Relaxed surfaces of Sc2ZrOs2Cd (P4/mmm)

Miller indices refer to the conventional cell with roughly a = 3.3 Å, c = 10.7 Å. A slab's termination, or an adsorbate's site, needn't be the most stable one. Unless it was free, the lattice is the bulk crystal's, which may come from another functional.

A (110) slab with Cd6Sc4Zr2 beyond the crystal's formula (Cd9Os6Sc10Zr5), relaxed in r2SCAN:
30
Lattice="4.6056 0 0 0 10.5415 0 0 0 24.2112" pbc="T T F"
Cd 2.303 1.599 6.366
Cd 2.303 8.942 6.366
Zr 0 0 7.637
Sc 0 3.204 7.568
Cd 2.303 5.271 7.633
Sc 0 7.337 7.568
Zr 2.303 0 9.78
Os 0 1.605 9.781
Sc 2.303 3.149 9.787
Cd 0 5.271 9.78
Sc 2.303 7.393 9.787
Os 0 8.937 9.781
Zr 0 0 12.106
Os 2.303 1.638 12.106
Sc 0 3.207 12.106
Cd 2.303 5.271 12.106
Sc 0 7.335 12.106
Os 2.303 8.904 12.106
Zr 2.303 0 14.431
Os 0 1.605 14.43
Sc 2.303 3.149 14.424
Cd 0 5.271 14.431
Sc 2.303 7.393 14.424
Os 0 8.937 14.43
Zr 0 0 16.574
Sc 0 3.204 16.643
Cd 2.303 5.271 16.578
Sc 0 7.337 16.643
Cd 2.303 1.599 17.845
Cd 2.303 8.942 17.845

A (110) slab with Cd9Sc6Zr3 beyond the crystal's formula (Cd16Os14Sc20Zr10), relaxed in r2SCAN:
60
Lattice="9.2112 0 0 0 10.5415 0 0 0 24.2112" pbc="T T F"
Cd 6.908 8.649 6.192
Cd 2.303 9.036 6.582
Cd 2.303 1.742 7.308
Sc 4.872 3.188 7.452
Sc 8.945 3.188 7.452
Zr 4.838 10.5 7.537
Zr 8.978 10.5 7.537
Cd 2.303 5.136 7.596
Sc 0.04 7.301 7.581
Sc 4.565 7.301 7.581
Os 6.908 1.565 7.708
Cd 6.908 5.372 7.651
Zr 2.303 10.49 9.746
Os 0.032 1.624 9.774
Os 4.574 1.624 9.774
Sc 2.303 3.198 9.846
Cd 4.608 5.224 9.765
Cd 9.209 5.224 9.765
Sc 2.303 7.335 9.791
Sc 6.908 7.393 9.802
Os 0.003 8.935 9.763
Os 4.603 8.935 9.763
Sc 6.908 3.209 9.876
Zr 6.908 10.531 9.875
Zr 0.043 0 12.106
Zr 4.563 0 12.106
Os 2.303 1.632 12.118
Os 6.908 1.655 12.116
Sc 0.014 3.216 12.129
Sc 4.591 3.216 12.129
Cd 2.303 5.271 12.106
Cd 6.908 5.271 12.106
Sc 0.014 7.326 12.082
Sc 4.591 7.326 12.082
Os 2.303 8.91 12.093
Os 6.908 8.886 12.096
Zr 6.908 0.011 14.336
Sc 6.908 7.332 14.335
Os 0.003 1.607 14.448
Os 4.603 1.607 14.448
Sc 6.908 3.149 14.409
Sc 2.303 3.207 14.42
Cd 4.608 5.317 14.447
Cd 9.209 5.317 14.447
Sc 2.303 7.343 14.365
Os 0.032 8.917 14.437
Os 4.574 8.917 14.437
Zr 2.303 0.051 14.465
Os 6.908 8.977 16.503
Sc 0.04 3.24 16.63
Sc 4.565 3.24 16.63
Cd 6.908 5.169 16.56
Cd 2.303 5.405 16.615
Zr 4.838 0.042 16.674
Zr 8.978 0.042 16.674
Sc 4.872 7.353 16.759
Sc 8.945 7.353 16.759
Cd 2.303 8.8 16.903
Cd 2.303 1.505 17.63
Cd 6.908 1.893 18.019

A (110) slab with Cd3Sc8Zr beyond the crystal's formula (Cd10Os14Sc22Zr8), relaxed in r2SCAN:
54
Lattice="4.6056 0 0 0 21.083 0 0 0 26.514" pbc="T T F"
Sc 0 13.771 7.695
Cd 2.303 15.91 7.692
Sc 0 10.305 7.769
Sc 0 18.145 7.807
Sc 2.303 7.513 9.557
Cd 0 5.33 9.817
Zr 2.303 10.609 9.832
Os 0 12.175 9.764
Sc 2.303 13.734 9.814
Cd 0 15.852 9.847
Sc 2.303 3.218 9.871
Os 0 9.013 9.869
Zr 2.303 20.804 9.855
Sc 2.303 17.77 10.008
Os 0 19.273 10.05
Os 2.303 1.573 11.931
Cd 2.303 5.441 11.909
Sc 0 3.171 11.957
Sc 0 7.379 12.01
Zr 0 0.004 12.066
Os 2.303 8.9 12.053
Zr 0 10.56 12.132
Os 2.303 12.195 12.124
Sc 0 13.748 12.141
Os 2.303 19.423 12.199
Cd 2.303 15.742 12.262
Sc 0 17.81 12.346
Sc 2.303 3.273 14.168
Os 0 1.66 14.315
Cd 0 5.341 14.252
Sc 2.303 7.335 14.373
Os 0 8.888 14.39
Zr 2.303 10.523 14.382
Zr 2.303 21.079 14.448
Os 0 12.183 14.461
Sc 2.303 13.704 14.504
Cd 0 15.642 14.605
Sc 2.303 17.912 14.557
Os 0 19.51 14.584
Os 2.303 1.81 16.464
Sc 0 3.313 16.506
Os 2.303 12.07 16.645
Sc 0 17.865 16.644
Zr 0 0.279 16.659
Cd 2.303 5.231 16.667
Sc 0 7.349 16.7
Zr 0 10.474 16.683
Cd 2.303 15.753 16.697
Os 2.303 8.908 16.75
Sc 0 13.57 16.957
Sc 2.303 2.938 18.707
Sc 2.303 10.778 18.745
Cd 0 5.173 18.822
Sc 2.303 7.312 18.819

A (110) slab with Cd6Sc4Zr2 beyond the crystal's formula (Cd14Os16Sc20Zr10), relaxed in r2SCAN:
60
Lattice="9.2112 0 0 0 10.5415 0 0 0 24.2112" pbc="T T F"
Cd 6.908 1.886 7.286
Cd 2.303 8.656 7.286
Sc 0.371 3.196 7.417
Sc 4.234 3.196 7.417
Sc 4.977 7.346 7.417
Sc 8.84 7.346 7.417
Zr 0 0 7.524
Zr 4.606 0 7.524
Cd 6.908 4.994 7.526
Cd 2.303 5.547 7.526
Os 2.303 1.48 7.677
Os 6.908 9.061 7.677
Cd 0 5.271 9.718
Cd 4.606 5.271 9.718
Zr 6.908 0.026 9.825
Os 4.617 1.64 9.769
Os 9.199 1.64 9.769
Sc 2.303 3.216 9.842
Sc 6.908 7.326 9.842
Os 0.012 8.901 9.769
Os 4.594 8.901 9.769
Zr 2.303 10.516 9.825
Sc 6.908 3.225 9.866
Sc 2.303 7.317 9.866
Zr 0 0 12.106
Zr 4.606 0 12.106
Os 2.303 1.657 12.1
Os 6.908 1.657 12.111
Sc 0 3.229 12.106
Sc 4.606 3.229 12.106
Cd 2.303 5.271 12.106
Cd 6.908 5.271 12.106
Sc 0 7.313 12.106
Sc 4.606 7.313 12.106
Os 2.303 8.885 12.111
Os 6.908 8.885 12.1
Sc 2.303 3.225 14.346
Sc 6.908 7.317 14.346
Zr 2.303 0.026 14.386
Os 0.012 1.64 14.442
Os 4.594 1.64 14.442
Sc 6.908 3.216 14.369
Sc 2.303 7.326 14.369
Os 4.617 8.901 14.442
Os 9.199 8.901 14.442
Zr 6.908 10.516 14.386
Cd 0 5.271 14.493
Cd 4.606 5.271 14.493
Os 6.908 1.48 16.534
Os 2.303 9.061 16.534
Zr 0 0 16.687
Zr 4.606 0 16.687
Cd 2.303 4.994 16.685
Cd 6.908 5.547 16.685
Sc 4.977 3.196 16.795
Sc 8.84 3.196 16.795
Sc 0.371 7.346 16.795
Sc 4.234 7.346 16.795
Cd 2.303 1.886 16.925
Cd 6.908 8.656 16.925

A (110) slab with Cd4Sc8Zr2 beyond the crystal's formula (Cd12Os16Sc24Zr10), relaxed in r2SCAN:
62
Lattice="4.6056 0 0 0 21.083 0 0 0 28.8169" pbc="T T F"
Cd 2.303 5.271 7.666
Sc 0 3.008 7.772
Sc 0 7.534 7.772
Zr 2.303 0.334 9.838
Zr 2.303 10.208 9.838
Sc 2.303 13.665 9.848
Sc 2.303 17.96 9.848
Cd 0 5.271 9.864
Cd 0 15.812 9.888
Os 0 1.859 10.011
Sc 2.303 3.351 9.969
Sc 2.303 7.19 9.969
Os 0 8.682 10.011
Os 2.303 12.071 11.939
Os 2.303 19.553 11.939
Sc 0 13.617 11.96
Cd 2.303 15.812 11.957
Sc 0 18.007 11.96
Zr 0 0.053 12.056
Zr 0 10.488 12.056
Os 2.303 1.692 12.173
Os 2.303 8.849 12.173
Sc 0 3.291 12.315
Cd 2.303 5.271 12.317
Sc 0 7.251 12.315
Cd 0 15.812 14.122
Sc 2.303 13.731 14.235
Sc 2.303 17.893 14.235
Os 0 12.161 14.308
Os 0 19.464 14.308
Zr 2.303 0 14.408
Zr 2.303 10.541 14.408
Os 0 1.619 14.509
Os 0 8.922 14.509
Sc 2.303 3.19 14.582
Sc 2.303 7.352 14.582
Cd 0 5.271 14.695
Sc 0 13.832 16.502
Cd 2.303 15.812 16.5
Sc 0 17.792 16.502
Os 2.303 12.234 16.644
Os 2.303 19.391 16.644
Zr 0 10.595 16.761
Zr 0 21.03 16.761
Os 2.303 1.53 16.878
Sc 0 3.076 16.857
Cd 2.303 5.271 16.86
Sc 0 7.466 16.857
Os 2.303 9.012 16.878
Os 0 12.401 18.806
Sc 2.303 13.893 18.848
Sc 2.303 17.732 18.848
Os 0 19.224 18.806
Cd 0 5.271 18.929
Sc 2.303 3.123 18.969
Sc 2.303 7.418 18.969
Zr 2.303 10.875 18.978
Cd 0 15.812 18.953
Zr 2.303 20.749 18.978
Sc 0 13.549 21.045
Sc 0 18.075 21.045
Cd 2.303 15.812 21.151

A (110) slab with Cd2Sc8Zr2 beyond the crystal's formula (Cd5Os6Sc14Zr5), relaxed in r2SCAN:
30
Lattice="4.6056 0 0 0 10.5415 0 0 0 24.2112" pbc="T T F"
Sc 2.303 1.623 6.857
Sc 2.303 8.919 6.857
Zr 0 0 7.626
Sc 0 3.388 7.64
Cd 2.303 5.271 7.568
Sc 0 7.154 7.64
Os 0 1.657 9.745
Os 0 8.884 9.745
Zr 2.303 0 9.774
Sc 2.303 3.213 9.842
Sc 2.303 7.328 9.842
Cd 0 5.271 9.888
Zr 0 0 12.106
Os 2.303 1.634 12.106
Sc 0 3.195 12.106
Cd 2.303 5.271 12.106
Sc 0 7.347 12.106
Os 2.303 8.908 12.106
Cd 0 5.271 14.323
Zr 2.303 0 14.438
Sc 2.303 3.213 14.369
Sc 2.303 7.328 14.369
Os 0 1.657 14.467
Os 0 8.884 14.467
Zr 0 0 16.585
Sc 0 3.388 16.572
Cd 2.303 5.271 16.644
Sc 0 7.154 16.572
Sc 2.303 1.623 17.354
Sc 2.303 8.919 17.354
